Relaxed surfaces of Ir3W2B5 (P-6m2)

Miller indices refer to the conventional cell with roughly a = 2.9 Å, c = 14.4 Å. A slab's termination, or an adsorbate's site, needn't be the most stable one. Unless it was free, the lattice is the bulk crystal's, which may come from another functional.

A (0001) slab (10 B, 6 Ir and 4 W atoms), relaxed in r2SCAN:
20
Lattice="2.9533 0 0 0 5.1153 0 0 0 29.1476" pbc="T T F"
B 1.477 4.252 7.609
Ir 0 0.018 8.777
Ir 1.477 2.582 8.776
B 0 1.743 10.069
B 1.477 4.238 10.104
W 1.477 2.55 11.682
W 0 5.105 11.665
B 0 1.688 13.192
B 1.477 4.262 13.197
Ir 1.477 2.549 14.571
Ir 0 5.107 14.577
B 0 1.705 15.951
B 1.477 4.245 15.956
W 1.477 2.547 17.483
W 0 5.108 17.466
B 0 1.68 19.044
B 1.477 4.3 19.079
Ir 0 0.024 20.372
Ir 1.477 2.575 20.371
B 0 1.695 21.538

A (0001) slab with H added as an adsorbate (40 B, 1 H, 24 Ir and 16 W atoms), relaxed in r2SCAN with the first 44 atoms held:
81
Lattice="5.9067 5.1153 0 -5.9067 5.1153 0 0 0 29.1476" pbc="T T F"
B -4.43 4.252 6.359
B -1.477 4.252 6.359
B 1.477 4.252 6.359
B 4.43 4.252 6.359
Ir 0 0.018 7.527
Ir -1.477 2.582 7.526
Ir 1.477 2.582 7.526
Ir -2.953 5.133 7.527
Ir 0 5.133 7.527
Ir 2.953 5.133 7.527
Ir -1.477 7.697 7.526
Ir 1.477 7.697 7.526
B 0 1.743 8.819
B -2.953 6.858 8.819
B 0 6.858 8.819
B 2.953 6.858 8.819
B -4.43 4.238 8.854
B -1.477 4.238 8.854
B 1.477 4.238 8.854
B 4.43 4.238 8.854
W -1.477 2.55 10.432
W 1.477 2.55 10.432
W -2.953 5.105 10.415
W 0 5.105 10.415
W 2.953 5.105 10.415
W -1.477 7.666 10.432
W 1.477 7.666 10.432
W 0 10.22 10.415
B 0 1.688 11.942
B -4.43 4.262 11.947
B -1.477 4.262 11.947
B 1.477 4.262 11.947
B 4.43 4.262 11.947
B -2.953 6.803 11.942
B 0 6.803 11.942
B 2.953 6.803 11.942
Ir -1.477 2.549 13.321
Ir 1.477 2.549 13.321
Ir -2.953 5.107 13.327
Ir 0 5.107 13.327
Ir 2.953 5.107 13.327
Ir -1.477 7.664 13.321
Ir 1.477 7.664 13.321
Ir 0 10.222 13.327
B 0 1.686 14.7
B -4.427 4.24 14.708
B 4.427 4.24 14.708
B -1.464 4.254 14.71
B 1.464 4.254 14.71
B -2.954 6.826 14.697
B 0 6.812 14.722
B 2.954 6.826 14.697
W -1.467 2.55 16.214
W 1.467 2.55 16.214
W -2.947 5.117 16.2
W 0 5.111 16.244
W 2.947 5.117 16.2
W -1.472 7.661 16.238
W 1.472 7.661 16.238
W 0 10.188 16.219
B 0 1.593 17.767
B -4.388 4.29 17.796
B -1.535 4.252 17.834
B 1.535 4.252 17.834
B 4.388 4.291 17.796
B -3.011 6.804 17.751
B 3.012 6.804 17.751
B 0 6.829 17.919
Ir -1.388 2.503 19.119
Ir 1.388 2.503 19.119
Ir 0 4.905 19.109
Ir -2.95 5.21 19.098
Ir 2.95 5.21 19.098
Ir -1.694 7.748 19.124
Ir 1.694 7.747 19.124
Ir 0 10.111 19.125
B 0 6.843 19.713
B 0 1.583 20.378
B -3.072 6.83 20.363
B 3.072 6.83 20.363
H 0 0.445 20.992

A (0001) slab (40 B, 24 Ir and 16 W atoms), relaxed in r2SCAN with the first 44 atoms held:
80
Lattice="5.9067 5.1153 0 -5.9067 5.1153 0 0 0 29.1476" pbc="T T F"
B -4.43 4.252 6.359
B -1.477 4.252 6.359
B 1.477 4.252 6.359
B 4.43 4.252 6.359
Ir 0 0.018 7.527
Ir -1.477 2.582 7.526
Ir 1.477 2.582 7.526
Ir -2.953 5.133 7.527
Ir 0 5.133 7.527
Ir 2.953 5.133 7.527
Ir -1.477 7.697 7.526
Ir 1.477 7.697 7.526
B 0 1.743 8.819
B -2.953 6.858 8.819
B 0 6.858 8.819
B 2.953 6.858 8.819
B -4.43 4.238 8.854
B -1.477 4.238 8.854
B 1.477 4.238 8.854
B 4.43 4.238 8.854
W -1.477 2.55 10.432
W 1.477 2.55 10.432
W -2.953 5.105 10.415
W 0 5.105 10.415
W 2.953 5.105 10.415
W -1.477 7.666 10.432
W 1.477 7.666 10.432
W 0 10.22 10.415
B 0 1.688 11.942
B -4.43 4.262 11.947
B -1.477 4.262 11.947
B 1.477 4.262 11.947
B 4.43 4.262 11.947
B -2.953 6.803 11.942
B 0 6.803 11.942
B 2.953 6.803 11.942
Ir -1.477 2.549 13.321
Ir 1.477 2.549 13.321
Ir -2.953 5.107 13.327
Ir 0 5.107 13.327
Ir 2.953 5.107 13.327
Ir -1.477 7.664 13.321
Ir 1.477 7.664 13.321
Ir 0 10.222 13.327
B 0 1.695 14.69
B -4.423 4.237 14.706
B 4.423 4.237 14.706
B -1.461 4.253 14.711
B 1.461 4.252 14.711
B -2.954 6.824 14.7
B 0 6.813 14.721
B 2.954 6.824 14.7
W -1.464 2.547 16.218
W 1.464 2.547 16.218
W -2.944 5.109 16.201
W 2.944 5.109 16.201
W -1.478 7.663 16.239
W 1.479 7.663 16.239
W 0 10.198 16.199
W 0 5.119 16.251
B 0 1.581 17.781
B -4.397 4.308 17.79
B -1.524 4.264 17.841
B 1.524 4.264 17.841
B 4.397 4.309 17.79
B -3.019 6.797 17.755
B 3.019 6.797 17.755
B 0 6.858 17.926
Ir -1.386 2.517 19.119
Ir 1.386 2.516 19.119
Ir 0 4.941 19.12
Ir -2.952 5.206 19.109
Ir 2.952 5.206 19.109
Ir -1.711 7.754 19.127
Ir 1.711 7.754 19.127
Ir 0 10.12 19.102
B 0 6.891 19.725
B 0 1.485 20.332
B -3.082 6.822 20.367
B 3.083 6.822 20.368
